Relaxed structures from a DFT study of (CH3)3CNH2 adsorbed on Rh(111) precovered with 7.9 NH per nm²

They can include metastable forms and reference structures, such as a clean host or a free molecule. Learned potentials proposed many of the starting structures, and made any amorphous part.

A slab (C4H19N9Rh64), relaxed in rev-vdW-DF2 with the first 32 atoms held:
96
Lattice="10.7803 0 0 -5.3901 9.336 0 0 0 27.5" pbc="T T F"
Rh 0 1.556 6
Rh 2.695 1.556 6
Rh 5.39 1.556 6
Rh 8.085 1.556 6
Rh -1.347 3.89 6
Rh 1.347 3.89 6
Rh 4.043 3.89 6
Rh 6.738 3.89 6
Rh -2.695 6.224 6
Rh 0 6.224 6
Rh 2.695 6.224 6
Rh 5.39 6.224 6
Rh -4.043 8.558 6
Rh -1.348 8.558 6
Rh 1.348 8.558 6
Rh 4.043 8.558 6
Rh 1.347 0.778 8.2
Rh 4.043 0.778 8.2
Rh 6.738 0.778 8.2
Rh 9.433 0.778 8.2
Rh 0 3.112 8.2
Rh 2.695 3.112 8.2
Rh 5.39 3.112 8.2
Rh 8.085 3.112 8.2
Rh -1.347 5.446 8.2
Rh 1.347 5.446 8.2
Rh 4.043 5.446 8.2
Rh 6.738 5.446 8.2
Rh -2.695 7.78 8.2
Rh 0 7.78 8.2
Rh 2.695 7.78 8.2
Rh 5.39 7.78 8.2
Rh 2.701 0.001 10.365
Rh 5.386 0 10.362
Rh 8.091 0.002 10.366
Rh 10.777 0.001 10.363
Rh 1.35 2.334 10.412
Rh 4.042 2.327 10.362
Rh 6.741 2.334 10.409
Rh 9.434 2.325 10.363
Rh -2.689 4.67 10.368
Rh -0.005 4.669 10.364
Rh 2.701 4.67 10.368
Rh 5.386 4.668 10.365
Rh -4.041 6.999 10.412
Rh -1.349 6.993 10.361
Rh 1.35 7 10.411
Rh 4.043 6.992 10.363
Rh -1.346 3.846 12.54
Rh 6.734 3.962 12.547
Rh -1.347 8.514 12.538
Rh 4.045 8.518 12.535
Rh -4.046 8.63 12.543
Rh 1.345 8.629 12.546
Rh 4.045 3.843 12.553
Rh 1.345 3.963 12.55
Rh -0.002 1.57 12.744
Rh 2.7 1.562 12.746
Rh 5.39 1.563 12.715
Rh -0.009 6.239 12.728
Rh 5.383 6.236 12.742
Rh 8.09 1.567 12.756
Rh -2.693 6.234 12.753
Rh 2.702 6.236 12.754
N 1.345 0.705 13.921
N 6.727 0.712 13.918
N 4.059 2.423 13.9
N -1.344 2.451 13.922
N 1.332 5.389 13.914
N 6.73 5.377 13.922
N -1.345 7.116 13.916
N 4.046 7.129 13.916
H 1.333 0.642 14.946
H 6.703 0.661 14.943
H 4.1 2.433 14.943
H -1.334 2.521 14.948
H 6.718 5.32 14.948
H 1.305 5.352 14.939
H -1.332 7.181 14.942
H 4.057 7.206 14.94
H 3.731 4.752 15.53
H 1.815 3.09 15.607
C 3.663 4.858 16.624
C 1.778 3.191 16.703
N 4.094 2.488 16.895
H 2.991 5.7 16.856
H 1.029 3.957 16.96
H 4.664 5.115 17.011
H 1.431 2.235 17.131
H 3.803 1.599 17.311
H 5.031 2.694 17.254
C 3.151 3.568 17.273
C 3.061 3.74 18.797
H 2.363 4.547 19.067
H 4.047 3.99 19.219
H 2.709 2.812 19.274

A slab (C4H19N9Rh64), relaxed in rev-vdW-DF2 with the first 32 atoms held:
96
Lattice="10.7803 0 0 -5.3901 9.336 0 0 0 27.5" pbc="T T F"
Rh 0 1.556 6
Rh 2.695 1.556 6
Rh 5.39 1.556 6
Rh 8.085 1.556 6
Rh -1.347 3.89 6
Rh 1.347 3.89 6
Rh 4.043 3.89 6
Rh 6.738 3.89 6
Rh -2.695 6.224 6
Rh 0 6.224 6
Rh 2.695 6.224 6
Rh 5.39 6.224 6
Rh -4.043 8.558 6
Rh -1.348 8.558 6
Rh 1.348 8.558 6
Rh 4.043 8.558 6
Rh 1.347 0.778 8.2
Rh 4.043 0.778 8.2
Rh 6.738 0.778 8.2
Rh 9.433 0.778 8.2
Rh 0 3.112 8.2
Rh 2.695 3.112 8.2
Rh 5.39 3.112 8.2
Rh 8.085 3.112 8.2
Rh -1.347 5.446 8.2
Rh 1.347 5.446 8.2
Rh 4.043 5.446 8.2
Rh 6.738 5.446 8.2
Rh -2.695 7.78 8.2
Rh 0 7.78 8.2
Rh 2.695 7.78 8.2
Rh 5.39 7.78 8.2
Rh 2.702 0.001 10.369
Rh 5.386 0.001 10.37
Rh 8.092 0.002 10.366
Rh 10.776 0 10.364
Rh 1.351 2.332 10.412
Rh 4.044 2.323 10.365
Rh 6.739 2.332 10.411
Rh 9.434 2.327 10.356
Rh -2.691 4.67 10.365
Rh -0.004 4.668 10.36
Rh 2.701 4.67 10.367
Rh 5.385 4.668 10.363
Rh -4.042 7.001 10.41
Rh -1.349 6.996 10.361
Rh 1.351 7.004 10.411
Rh 4.042 6.992 10.363
Rh -1.347 3.847 12.535
Rh 4.041 3.847 12.536
Rh 1.343 3.962 12.547
Rh 6.731 3.959 12.545
Rh 4.043 8.511 12.539
Rh -4.046 8.629 12.547
Rh -1.347 8.507 12.557
Rh 1.344 8.63 12.556
Rh -0.007 1.569 12.732
Rh 8.094 1.568 12.719
Rh -2.7 6.226 12.742
Rh -0.003 6.23 12.707
Rh 5.382 6.235 12.739
Rh 2.698 1.564 12.756
Rh 5.382 1.571 12.767
Rh 2.696 6.234 12.764
N 1.329 0.711 13.916
N 6.765 0.725 13.919
N -1.353 2.445 13.907
N 4.031 2.466 13.925
N 1.326 5.381 13.918
N 6.728 5.374 13.92
N -1.344 7.073 13.899
N 4.047 7.118 13.923
H 1.305 0.654 14.941
H 6.848 0.725 14.942
H -1.356 2.51 14.933
H 4.015 2.561 14.948
H 1.275 5.338 14.943
H 6.724 5.321 14.945
H -1.246 7.095 14.927
H 4.067 7.187 14.948
H 0.27 8.418 15.459
H 3.499 0.26 15.595
H 5.596 1.487 16.427
N 0.075 8.014 16.385
H -2.595 8.309 16.601
C -2.002 9.237 16.631
H 0.98 7.756 16.79
H 2.832 0.654 17.211
C -0.628 8.978 17.258
C 5.521 0.975 17.4
H 6.54 0.805 17.782
H 5.007 1.657 18.096
H -1.31 7.363 18.54
C -0.782 8.323 18.633
H 0.202 8.132 19.09
H -1.35 8.973 19.314

A slab (C4H19N9Rh64), relaxed in rev-vdW-DF2 with the first 32 atoms held:
96
Lattice="10.7803 0 0 -5.3901 9.336 0 0 0 27.5" pbc="T T F"
Rh 0 1.556 6
Rh 2.695 1.556 6
Rh 5.39 1.556 6
Rh 8.085 1.556 6
Rh -1.347 3.89 6
Rh 1.347 3.89 6
Rh 4.043 3.89 6
Rh 6.738 3.89 6
Rh -2.695 6.224 6
Rh 0 6.224 6
Rh 2.695 6.224 6
Rh 5.39 6.224 6
Rh -4.043 8.558 6
Rh -1.348 8.558 6
Rh 1.348 8.558 6
Rh 4.043 8.558 6
Rh 1.347 0.778 8.2
Rh 4.043 0.778 8.2
Rh 6.738 0.778 8.2
Rh 9.433 0.778 8.2
Rh 0 3.112 8.2
Rh 2.695 3.112 8.2
Rh 5.39 3.112 8.2
Rh 8.085 3.112 8.2
Rh -1.347 5.446 8.2
Rh 1.347 5.446 8.2
Rh 4.043 5.446 8.2
Rh 6.738 5.446 8.2
Rh -2.695 7.78 8.2
Rh 0 7.78 8.2
Rh 2.695 7.78 8.2
Rh 5.39 7.78 8.2
Rh 2.702 0.001 10.369
Rh 5.386 0.001 10.37
Rh 8.092 0.002 10.367
Rh 10.776 0 10.365
Rh 1.351 2.331 10.412
Rh 4.044 2.323 10.365
Rh 6.739 2.331 10.411
Rh 9.434 2.326 10.357
Rh -2.69 4.669 10.365
Rh -0.004 4.667 10.359
Rh 2.701 4.67 10.367
Rh 5.385 4.668 10.363
Rh -4.042 7 10.41
Rh -1.349 6.995 10.361
Rh 1.351 7.005 10.411
Rh 4.042 6.992 10.363
Rh -1.347 3.845 12.535
Rh 4.041 3.846 12.536
Rh 1.343 3.96 12.547
Rh 6.731 3.958 12.545
Rh 4.043 8.511 12.54
Rh -4.046 8.628 12.547
Rh -1.346 8.505 12.556
Rh 1.344 8.628 12.557
Rh -0.006 1.567 12.735
Rh 8.093 1.567 12.723
Rh -2.7 6.224 12.742
Rh -0.002 6.228 12.701
Rh 5.382 6.234 12.74
Rh 2.7 1.563 12.756
Rh 5.382 1.57 12.762
Rh 2.696 6.233 12.765
N 1.333 0.709 13.918
N 6.76 0.726 13.921
N -1.352 2.444 13.908
N 4.035 2.463 13.924
N 1.325 5.38 13.917
N 6.728 5.373 13.92
N -1.341 7.069 13.894
N 4.047 7.118 13.923
H 1.315 0.652 14.943
H 6.833 0.732 14.945
H -1.355 2.511 14.934
H 4.026 2.556 14.948
H 1.268 5.337 14.942
H 6.724 5.32 14.946
H -1.228 7.085 14.922
H 4.068 7.187 14.949
H 0.346 8.345 15.484
H 3.625 0.278 15.596
N 0.097 7.903 16.379
H -2.572 8.314 16.499
H 5.733 1.364 16.602
C -1.935 9.206 16.606
H 0.974 7.588 16.805
H 2.911 0.619 17.203
C -0.604 8.845 17.275
C 5.596 0.792 17.535
H 6.59 0.55 17.943
H 5.085 1.451 18.255
H -1.418 7.188 18.419
C -0.855 8.115 18.597
H 0.097 7.851 19.086
H -1.426 8.747 19.292

A slab (C4H19N9Rh64), relaxed in rev-vdW-DF2 with the first 32 atoms held:
96
Lattice="10.7803 0 0 -5.3901 9.336 0 0 0 27.5" pbc="T T F"
Rh 0 1.556 6
Rh 2.695 1.556 6
Rh 5.39 1.556 6
Rh 8.085 1.556 6
Rh -1.347 3.89 6
Rh 1.347 3.89 6
Rh 4.043 3.89 6
Rh 6.738 3.89 6
Rh -2.695 6.224 6
Rh 0 6.224 6
Rh 2.695 6.224 6
Rh 5.39 6.224 6
Rh -4.043 8.558 6
Rh -1.348 8.558 6
Rh 1.348 8.558 6
Rh 4.043 8.558 6
Rh 1.347 0.778 8.2
Rh 4.043 0.778 8.2
Rh 6.738 0.778 8.2
Rh 9.433 0.778 8.2
Rh 0 3.112 8.2
Rh 2.695 3.112 8.2
Rh 5.39 3.112 8.2
Rh 8.085 3.112 8.2
Rh -1.347 5.446 8.2
Rh 1.347 5.446 8.2
Rh 4.043 5.446 8.2
Rh 6.738 5.446 8.2
Rh -2.695 7.78 8.2
Rh 0 7.78 8.2
Rh 2.695 7.78 8.2
Rh 5.39 7.78 8.2
Rh 4.044 2.335 10.342
Rh 2.685 4.663 10.346
Rh -1.348 7.013 10.344
Rh 5.39 0.003 10.388
Rh 1.366 2.327 10.375
Rh 6.742 2.34 10.38
Rh 9.428 2.333 10.369
Rh 0.008 4.676 10.382
Rh 5.384 4.657 10.436
Rh 8.087 4.657 10.381
Rh -4.041 7.001 10.368
Rh 1.347 7.006 10.392
Rh 4.035 7 10.371
Rh -5.385 9.331 10.39
Rh -2.693 9.329 10.382
Rh 2.696 9.329 10.36
Rh 0.005 1.58 12.533
Rh 5.408 1.61 12.537
Rh 2.677 6.211 12.528
Rh 8.065 1.574 12.556
Rh -2.72 6.186 12.559
Rh 5.409 6.223 12.577
Rh 2.713 1.532 12.698
Rh -1.377 3.834 12.728
Rh 1.339 3.883 12.728
Rh 6.719 3.915 12.669
Rh 4.054 3.951 12.721
Rh -0.02 6.257 12.688
Rh -4.088 8.53 12.684
Rh -1.359 8.567 12.692
Rh 1.391 8.592 12.697
Rh 4.027 8.57 12.7
N 4.136 2.329 13.847
N -1.432 5.462 13.834
N 8.096 0.129 13.903
N 0 2.983 13.899
N 2.661 4.811 13.878
N 5.358 7.699 13.9
N 0.037 7.835 13.894
N -2.753 9.29 13.896
H 8.098 0.119 14.932
H 4.066 2.268 14.872
H 6.395 2.679 14.945
H 0.009 2.957 14.927
H 2.65 4.837 14.906
H -1.382 5.537 14.856
H 5.36 7.725 14.928
H 0.022 7.812 14.923
H -2.734 9.305 14.926
H 7.876 3.378 14.959
N 6.868 3.593 14.966
H 4.827 5.322 15.287
H -3.501 6.195 15.416
H 4.384 3.83 16.163
C 6.508 4.327 16.221
C 5.034 4.72 16.185
C 7.354 5.595 16.337
H -2.367 5.346 16.522
H 4.779 5.296 17.088
H 7.011 6.197 17.192
H 6.167 2.493 17.36
C 6.779 3.407 17.422
H 7.839 3.109 17.456
H 6.537 3.916 18.369

A slab (C4H19N9Rh64), relaxed in rev-vdW-DF2 with the first 32 atoms held:
96
Lattice="10.7803 0 0 -5.3901 9.336 0 0 0 27.5" pbc="T T F"
Rh 0 1.556 6
Rh 2.695 1.556 6
Rh 5.39 1.556 6
Rh 8.085 1.556 6
Rh -1.347 3.89 6
Rh 1.347 3.89 6
Rh 4.043 3.89 6
Rh 6.738 3.89 6
Rh -2.695 6.224 6
Rh 0 6.224 6
Rh 2.695 6.224 6
Rh 5.39 6.224 6
Rh -4.043 8.558 6
Rh -1.348 8.558 6
Rh 1.348 8.558 6
Rh 4.043 8.558 6
Rh 1.347 0.778 8.2
Rh 4.043 0.778 8.2
Rh 6.738 0.778 8.2
Rh 9.433 0.778 8.2
Rh 0 3.112 8.2
Rh 2.695 3.112 8.2
Rh 5.39 3.112 8.2
Rh 8.085 3.112 8.2
Rh -1.347 5.446 8.2
Rh 1.347 5.446 8.2
Rh 4.043 5.446 8.2
Rh 6.738 5.446 8.2
Rh -2.695 7.78 8.2
Rh 0 7.78 8.2
Rh 2.695 7.78 8.2
Rh 5.39 7.78 8.2
Rh 2.701 0.001 10.365
Rh 5.385 0 10.364
Rh 8.091 0.001 10.364
Rh 10.775 0.001 10.365
Rh 1.349 2.334 10.407
Rh 4.046 2.325 10.366
Rh 6.739 2.332 10.415
Rh 9.432 2.326 10.361
Rh -2.691 4.67 10.367
Rh -0.006 4.669 10.364
Rh 2.7 4.67 10.366
Rh 5.386 4.668 10.363
Rh -4.041 7.001 10.413
Rh -1.348 6.993 10.363
Rh 1.349 6.998 10.411
Rh 4.042 6.993 10.362
Rh -1.35 3.846 12.54
Rh 4.039 3.852 12.543
Rh 1.339 3.965 12.543
Rh 6.73 3.963 12.546
Rh -1.348 8.516 12.544
Rh 4.042 8.514 12.539
Rh -4.048 8.63 12.549
Rh 1.342 8.63 12.535
Rh -0.009 1.57 12.743
Rh 2.689 1.565 12.72
Rh 8.087 1.566 12.741
Rh -0.008 6.239 12.742
Rh 5.382 6.237 12.739
Rh 5.375 1.569 12.773
Rh -2.692 6.234 12.751
Rh 2.697 6.233 12.755
N 1.347 0.717 13.916
N 6.75 0.691 13.921
N -1.354 2.449 13.918
N 4.001 2.456 13.904
N 1.339 5.376 13.92
N 6.731 5.38 13.917
N -1.35 7.116 13.922
N 4.043 7.118 13.919
H 6.84 0.585 14.938
H 1.361 0.682 14.943
H -1.35 2.518 14.944
H 3.944 2.454 14.937
H 1.332 5.309 14.945
H 6.721 5.323 14.943
H -1.344 7.17 14.949
H 4.054 7.183 14.945
H 6.582 2.745 15.7
H 4.905 0.82 15.844
H 5.364 3.848 16.37
N 4.489 1.322 16.638
C 6.139 3.114 16.64
H 7.148 0.568 17.038
H 3.98 0.626 17.191
H 6.926 3.626 17.216
C 5.525 1.976 17.466
C 6.624 0.994 17.909
H 4.023 3.243 18.392
H 6.191 0.16 18.483
H 7.377 1.49 18.541
C 4.821 2.551 18.698
H 4.368 1.749 19.303
H 5.532 3.094 19.337
